Relaxed structures from a DFT study of these cases:
- Sn on Ga's site with added H near the interface of amorphous HfO2 on amorphous InGaZnO4
- Sn on Ga's site near the interface of amorphous HfO2 on amorphous InGaZnO4

They can include metastable forms and reference structures, such as a clean host or a free molecule. Learned potentials proposed many of the starting structures, and made any amorphous part.

A periodic cell (Ga19HHf40In20O160SnZn20, charge +2), relaxed in HSE06:
261
Lattice="11 0 0 0 11 0 0 0 26.3517" pbc="T T T"
O 7.938 1.057 0.069
O 6.072 8.388 0.117
In 1.741 9.288 0.241
O 4.419 5.684 0.43
O 5.235 0.087 0.485
Ga 0.841 4.32 0.69
O 3.447 8.246 0.677
O 10.343 5.557 0.822
In 9.624 2.063 0.916
Zn 5.265 2.023 1.027
O 0.19 7.915 1.178
O 7.676 9.76 1.517
Zn 6.958 7.446 1.587
O 7.164 5.374 1.726
In 4.868 9.559 1.797
In 1.907 1.01 1.878
In 9.714 9.501 1.887
O 0.788 10.236 1.873
O 0.754 2.806 1.954
O 1.817 5.36 1.956
Zn 7.298 0.582 2.057
In 3.649 6.564 2.146
O 3.645 2.152 2.179
Ga 9.006 5.469 2.157
O 8.719 7.382 2.396
O 6.593 2.375 2.462
Ga 0.678 6.762 2.542
O 9.226 3.634 2.605
O 9.29 0.81 2.657
Zn 2.912 3.77 2.849
O 5.324 7.741 2.782
O 3.251 10.453 2.799
Zn 6.177 4.186 2.996
O 2.059 7.753 3.218
O 5.864 10.838 3.413
O 4.453 4.863 3.493
Ga 1.714 9.599 3.537
O 10.437 5.893 3.628
Zn 4.286 0.98 3.676
In 0.075 3.815 3.737
Zn 8.174 2.473 3.884
O 10.308 9.242 3.937
O 1.244 0.615 4.061
O 1.941 3.983 4.541
In 9.079 7.569 4.543
In 10.217 0.333 4.556
In 5.804 7.354 4.744
O 7.441 6.085 4.91
Ga 6.863 10.453 4.864
O 6.79 3.351 5.042
O 7.322 8.736 4.981
O 10.173 2.628 5.144
O 3.898 6.714 5.231
O 8.206 0.71 5.257
O 3.807 1.803 5.381
O 2.197 9.48 5.364
In 3.593 4.667 5.54
In 2.064 0.648 6.006
Zn 5.53 2.164 6.054
Ga 3.048 8.054 6.104
Ga 7.145 4.768 6.157
O 6.004 0.13 6.378
O 10.995 10.708 6.444
O 9.913 7.49 6.455
Zn 0.367 8.784 6.712
O 4.79 8.552 6.757
Ga 10.698 3.062 6.854
O 5.51 5.101 6.994
Ga 7.825 0.996 7.111
O 1.817 7.501 7.3
O 0.089 4.773 7.379
O 1.083 1.941 7.456
O 3.069 4.369 7.55
O 8.364 4.911 7.535
Ga 4.839 10.245 7.484
Ga 9.794 6.093 7.588
O 6.62 2.317 7.692
O 3.087 10.755 7.676
O 9.317 2.15 7.75
Zn 5.462 7.053 7.791
Zn 1.721 5.726 8.044
O 8.461 10.603 8.129
In 10.476 0.387 8.351
Zn 2.274 2.836 8.668
Ga 4.703 4.451 8.707
O 0.597 9.515 8.808
O 7.008 7.463 8.851
In 8.053 3.396 9.033
O 5.59 10.618 9.12
Ga 2.346 9.938 9.18
O 4.148 2.771 9.346
O 4.519 6.235 9.29
O 10.217 6.731 9.331
Zn 5.711 1.584 9.418
In 7.513 9.342 9.428
O 3.687 8.794 9.779
O 6.317 4.351 9.977
O 2.053 5.755 9.975
Ga 10.894 8.371 10.098
O 10.517 0.743 10.325
O 7.486 1.777 10.263
O 1.539 2.899 10.514
Ga 3.155 7.141 10.48
O 2.706 0.128 10.56
O 9.277 3.931 10.635
In 6.322 6.427 10.555
O 9.258 9.029 10.677
Ga 9.644 5.715 10.776
Sn 4.63 10.246 11.007
O 1.427 8.118 11.106
O 6.368 9.201 11.218
Ga 1.572 4.57 11.293
In 3.297 2.153 11.45
In 8.861 0.82 11.485
O 5.128 1.204 11.499
O 8.159 6.442 11.576
Zn 0.924 0.487 11.67
Zn 6.545 3.035 11.726
O 4.572 6.85 11.848
O 0.025 5.372 11.943
O 3.211 4.163 12.137
H 7.113 10.097 12.183
In 8.706 8.357 12.608
O 0.171 9.929 12.613
In 9.796 3.389 12.663
O 4.133 9.645 12.813
O 7.832 10.489 12.786
O 10.512 1.478 12.944
O 7.877 2.214 12.926
Ga 4.327 5.345 12.887
Ga 1.076 8.368 12.986
O 2.334 1.171 13.147
O 6.027 4.516 13.081
Zn 5.444 8.367 13.383
O 2.036 6.766 13.461
O 10.415 7.531 13.459
O 0.795 3.852 13.663
Zn 7.539 5.815 13.711
O 7.154 7.678 13.735
O 9.181 4.796 14.017
Zn 10.289 10.715 14.042
Hf 0.26 5.78 14.173
Zn 3.134 10.541 14.167
Hf 7.181 1.065 14.569
Hf 1.197 2.122 14.563
O 4.232 5.588 14.722
O 1.853 8.957 14.738
O 5.393 2.214 14.82
O 8.753 10.899 15.193
Hf 5.529 4.17 15.331
Hf 3.018 7.268 15.279
O 4.744 8.326 15.253
O 0.476 0.347 15.515
O 10.484 2.678 15.629
O 7.989 2.356 15.822
O 1.669 5.794 15.781
O 5.954 10.897 15.752
O 2.503 2.671 15.922
O 7.122 5.214 15.879
O 10.207 5.968 15.947
O 3.167 10.952 16.045
Hf 9.144 4.226 16.123
Hf 9.675 1.086 16.546
Hf 4.528 1.36 16.562
Hf 5.892 9.047 16.772
Hf 1.322 9.817 16.756
O 7.621 8.12 16.875
O 4.842 3.608 17.047
O 2.463 7.937 17.146
O 10.863 8.256 17.128
Hf 0.631 6.387 17.43
O 0.094 4.208 17.516
Hf 1.984 3.393 17.748
O 5.198 7.389 17.802
O 10.499 10.633 17.766
O 8.534 4.672 17.925
Hf 6.992 6.171 17.961
O 5.889 1.375 18.062
Hf 9.131 8.801 18.129
O 9.347 1.983 18.3
O 3.455 2.048 18.353
O 2.255 10.266 18.404
O 5.144 9.856 18.539
O 8.029 10.463 18.494
O 2.215 5.251 18.599
O 1.039 2.132 18.93
Hf 3.597 8.456 19.013
Hf 5.294 3.114 19.129
O 6.008 5.002 19.135
Hf 10.016 3.731 19.243
O 8.241 7.209 19.168
O 10.649 6.049 19.28
Hf 9.741 0.413 19.664
O 1.676 7.799 19.706
Hf 6.363 0.21 19.769
Hf 2.593 0.783 19.786
O 10.041 9.087 19.94
O 6.895 2.409 20.197
O 4.621 1.232 20.439
Hf 1.425 5.83 20.407
O 8.72 4.686 20.464
O 4.271 7.431 20.601
O 3.091 9.865 20.633
O 0.594 0.168 20.665
O 9.764 2.192 20.75
O 4.305 3.85 20.779
O 0.486 4.084 20.775
O 8.168 0.108 20.916
Hf 9.284 6.568 20.892
Hf 0.809 9.12 21.067
O 2.352 2.01 21.458
O 6.038 9.855 21.456
Hf 7.615 3.514 21.705
Hf 4.611 5.693 21.723
O 0.156 7.026 21.732
Hf 0.444 2.261 21.867
O 8.003 7.775 21.857
O 6.536 5.228 22.12
O 2.523 5.894 22.067
Hf 4.201 2.313 22.33
Hf 4.223 9.228 22.283
Hf 7.962 9.721 22.388
O 2.113 8.668 22.619
O 10.13 9.519 22.587
O 8.936 5.527 22.82
O 4.088 0.206 22.867
O 6.225 2.455 22.907
O 5.086 7.361 23.096
O 8.788 2.826 23.229
O 4.162 4.266 23.236
O 0.625 0.807 23.459
O 0.453 3.379 23.541
Hf 7.273 6.685 23.529
Hf 1.539 6.963 23.493
O 8.549 0.067 24.025
O 7.267 8.726 24.099
O 3.311 2.1 24.331
Hf 9.708 4.379 24.333
Hf 10.438 10.399 24.379
O 4.014 9.254 24.519
O 6.165 0.304 24.591
Hf 7.383 1.969 24.555
O 0.097 5.998 24.584
O 2.965 6.34 24.732
Hf 4.171 0.23 24.898
O 5.915 5.82 24.859
O 0.645 8.597 24.916
Hf 1.231 2.038 24.992
Hf 3.994 4.316 25.201
O 8.516 6.374 25.204
Hf 4.615 7.403 25.304
O 8.2 3.635 25.522
O 5.555 3.08 25.787
Hf 7.317 10 25.778
O 10.864 0.751 25.944
O 10.722 3.279 25.917
Hf 10.169 7.249 25.858
O 9.337 9.223 25.906
O 2.244 3.683 26.009
O 2.421 0.334 26.13
Zn 6.798 4.767 26.262

A periodic cell (Ga20Hf40In20O160Zn20), relaxed in r2SCAN:
260
Lattice="11 0 0 0 11 0 0 0 26.3517" pbc="T T T"
O 7.926 1.042 0.058
O 6.08 8.376 0.117
In 1.753 9.285 0.245
O 4.446 5.665 0.428
O 5.228 0.086 0.458
Ga 0.872 4.333 0.695
O 3.462 8.229 0.672
O 10.348 5.557 0.831
In 9.596 2.114 0.901
Zn 5.267 2.024 1.014
O 0.211 7.918 1.176
O 7.648 9.77 1.532
Zn 6.971 7.478 1.615
O 7.172 5.402 1.739
In 4.866 9.57 1.8
In 1.902 1.025 1.888
In 9.715 9.542 1.887
O 0.791 10.251 1.867
O 0.758 2.825 1.961
O 1.828 5.371 1.969
Zn 7.307 0.608 2.051
O 3.663 2.16 2.179
Ga 9.014 5.491 2.172
In 3.674 6.55 2.168
O 6.646 2.422 2.379
O 8.745 7.416 2.386
O 9.312 0.803 2.631
O 9.229 3.646 2.622
Ga 0.692 6.779 2.557
O 5.334 7.761 2.798
O 3.243 10.458 2.816
Zn 2.936 3.768 2.89
Zn 6.18 4.196 3.002
O 2.067 7.779 3.223
O 5.849 10.898 3.371
O 4.464 4.87 3.486
O 10.437 5.915 3.644
Ga 1.687 9.613 3.578
Zn 4.247 0.983 3.711
In 0.084 3.827 3.758
Zn 8.169 2.486 3.89
O 10.353 9.264 3.943
O 1.264 0.634 4.082
In 10.229 0.365 4.586
O 1.951 4.003 4.56
In 9.087 7.596 4.555
In 5.761 7.398 4.792
Ga 6.859 10.488 4.816
O 7.418 6.114 4.877
O 7.331 8.773 4.933
O 6.751 3.354 4.992
O 8.197 0.755 5.214
O 10.175 2.644 5.17
O 3.826 6.694 5.199
O 3.763 1.864 5.38
O 2.198 9.48 5.402
In 3.591 4.644 5.628
In 2.063 0.648 6.082
Zn 5.487 2.168 6.073
Ga 7.106 4.779 6.104
Ga 3.007 8.016 6.138
O 5.96 0.136 6.298
O 9.899 7.539 6.482
O 0.016 10.751 6.474
O 4.804 8.506 6.693
Zn 0.361 8.823 6.811
Ga 10.67 3.102 6.897
O 5.459 5.065 6.952
Ga 7.815 1 7.095
O 0.07 4.815 7.413
O 8.362 4.89 7.441
O 1.791 7.487 7.365
O 1.052 1.974 7.525
Ga 4.889 10.19 7.472
O 3.017 4.38 7.649
Ga 9.745 6.125 7.603
O 6.575 2.286 7.666
Zn 5.503 6.995 7.728
O 3.152 10.746 7.715
O 9.274 2.183 7.755
O 8.531 10.597 8.028
Zn 1.681 5.734 8.199
In 10.492 0.447 8.432
O 7.15 7.334 8.639
Zn 2.198 2.834 8.824
Ga 4.62 4.499 8.822
O 0.593 9.553 8.815
In 7.933 3.439 8.963
O 5.791 10.465 9.014
O 4.466 6.362 9.235
O 10.218 6.734 9.343
In 7.569 9.242 9.254
Ga 2.371 10.033 9.284
O 4.114 2.763 9.406
Zn 5.548 1.407 9.452
O 6.268 4.526 9.937
O 3.684 8.91 9.931
O 2.096 5.721 10.12
Ga 10.88 8.397 10.096
O 7.217 1.956 10.283
O 2.112 0.42 10.379
O 10.128 0.951 10.375
In 6.303 6.644 10.528
Ga 3.129 7.198 10.543
O 1.434 2.936 10.63
O 9.243 9.084 10.605
O 9.056 3.993 10.653
Ga 9.597 5.745 10.8
O 1.392 8.133 11.115
O 6.441 8.805 11.064
Ga 4.89 9.903 11.098
O 4.955 0.738 11.263
In 8.402 0.7 11.393
In 3.258 1.929 11.428
Ga 1.633 4.534 11.493
Zn 0.621 0.526 11.579
O 8.141 6.498 11.613
Zn 6.774 3.372 11.672
O 10.954 5.297 11.947
O 4.527 6.802 11.86
O 3.356 4.008 12.123
In 9.844 3.305 12.55
In 8.572 8.498 12.567
O 0.083 9.934 12.602
Ga 4.397 5.268 12.843
O 4.204 9.495 12.784
O 7.908 2.222 12.894
Ga 1 8.381 12.991
O 7.919 10.528 12.982
O 10.698 1.525 13.086
O 6.141 4.565 13.105
O 2.52 1.127 13.262
O 1.976 6.742 13.429
O 10.342 7.508 13.41
Zn 5.501 8.33 13.463
O 0.975 3.894 13.599
Zn 7.674 5.853 13.688
O 7.187 7.674 13.858
O 9.237 4.704 14.01
Zn 10.171 10.759 13.995
Hf 0.209 5.768 14.14
Zn 3.25 10.472 14.11
Hf 1.288 2.117 14.496
Hf 7.269 0.988 14.557
O 4.239 5.547 14.686
O 1.854 8.935 14.714
O 5.491 2.209 14.837
Hf 3.001 7.211 15.221
Hf 5.594 4.18 15.31
O 4.725 8.278 15.313
O 8.805 10.861 15.359
O 0.532 0.344 15.516
O 10.651 2.745 15.694
O 5.995 10.872 15.744
O 8.126 2.35 15.776
O 1.66 5.75 15.778
O 2.632 2.633 15.919
O 7.167 5.231 15.891
O 10.194 5.984 15.95
O 3.247 10.882 16.031
Hf 9.176 4.214 16.135
Hf 9.796 1.125 16.547
Hf 4.536 1.361 16.514
Hf 1.349 9.812 16.7
Hf 5.892 9.046 16.765
O 7.612 8.106 16.889
O 4.955 3.679 17.07
O 2.461 7.891 17.12
O 10.869 8.27 17.106
Hf 0.649 6.409 17.415
O 0.068 4.251 17.565
Hf 1.952 3.374 17.679
O 5.191 7.38 17.845
O 10.509 10.629 17.813
O 5.887 1.373 18.045
O 8.487 4.627 17.952
Hf 6.962 6.151 17.98
Hf 9.134 8.797 18.113
O 9.345 1.99 18.312
O 3.469 2.099 18.348
O 2.279 10.252 18.372
O 5.152 9.854 18.55
O 8.026 10.437 18.545
O 2.24 5.213 18.588
O 1.035 2.068 18.851
Hf 3.605 8.446 18.977
Hf 5.29 3.128 19.111
O 8.229 7.19 19.15
Hf 9.981 3.762 19.253
O 5.971 5.071 19.282
O 10.662 6.063 19.285
Hf 9.728 0.437 19.653
Hf 2.59 0.782 19.74
O 1.699 7.777 19.69
Hf 6.362 0.207 19.753
O 10.041 8.943 19.962
O 6.908 2.42 20.165
O 4.622 1.229 20.422
Hf 1.447 5.798 20.385
O 8.732 4.735 20.502
O 0.565 0.149 20.645
O 4.301 7.478 20.608
O 3.064 9.866 20.626
O 9.736 2.217 20.772
O 4.264 3.823 20.763
O 0.51 4.056 20.755
O 8.174 0.127 20.935
Hf 9.31 6.642 20.877
Hf 0.831 9.104 21.047
O 2.338 1.984 21.435
O 6.036 9.864 21.455
Hf 4.667 5.678 21.631
Hf 7.635 3.492 21.686
O 0.193 7.009 21.744
O 7.974 7.79 21.843
Hf 0.44 2.257 21.869
O 2.572 5.901 22.033
O 6.562 5.198 22.143
Hf 4.196 2.304 22.308
Hf 4.227 9.204 22.256
Hf 7.957 9.736 22.393
O 2.12 8.662 22.62
O 10.125 9.512 22.587
O 4.074 0.195 22.847
O 8.981 5.584 22.845
O 6.226 2.429 22.877
O 5.106 7.343 23.082
O 4.192 4.268 23.207
O 8.775 2.854 23.258
O 0.636 0.802 23.455
O 0.458 3.388 23.53
Hf 7.288 6.682 23.525
Hf 1.56 6.944 23.473
O 8.555 0.075 24.024
O 7.276 8.721 24.11
O 3.317 2.107 24.311
Hf 9.711 4.401 24.349
Hf 10.441 10.398 24.377
O 4.022 9.239 24.512
O 6.165 0.294 24.563
Hf 7.357 1.984 24.567
O 0.124 5.998 24.605
O 2.985 6.317 24.723
Hf 4.167 0.221 24.874
O 5.936 5.798 24.856
O 0.648 8.6 24.908
Hf 1.237 2.041 24.994
Hf 4.021 4.306 25.172
O 8.52 6.363 25.23
Hf 4.631 7.388 25.295
O 8.232 3.622 25.588
O 5.591 3.049 25.742
Hf 7.308 10.001 25.781
O 10.853 0.77 25.939
O 10.756 3.301 25.912
Hf 10.18 7.254 25.868
O 9.335 9.232 25.923
O 2.273 3.68 26.009
O 2.422 0.346 26.113
Zn 6.818 4.787 26.283
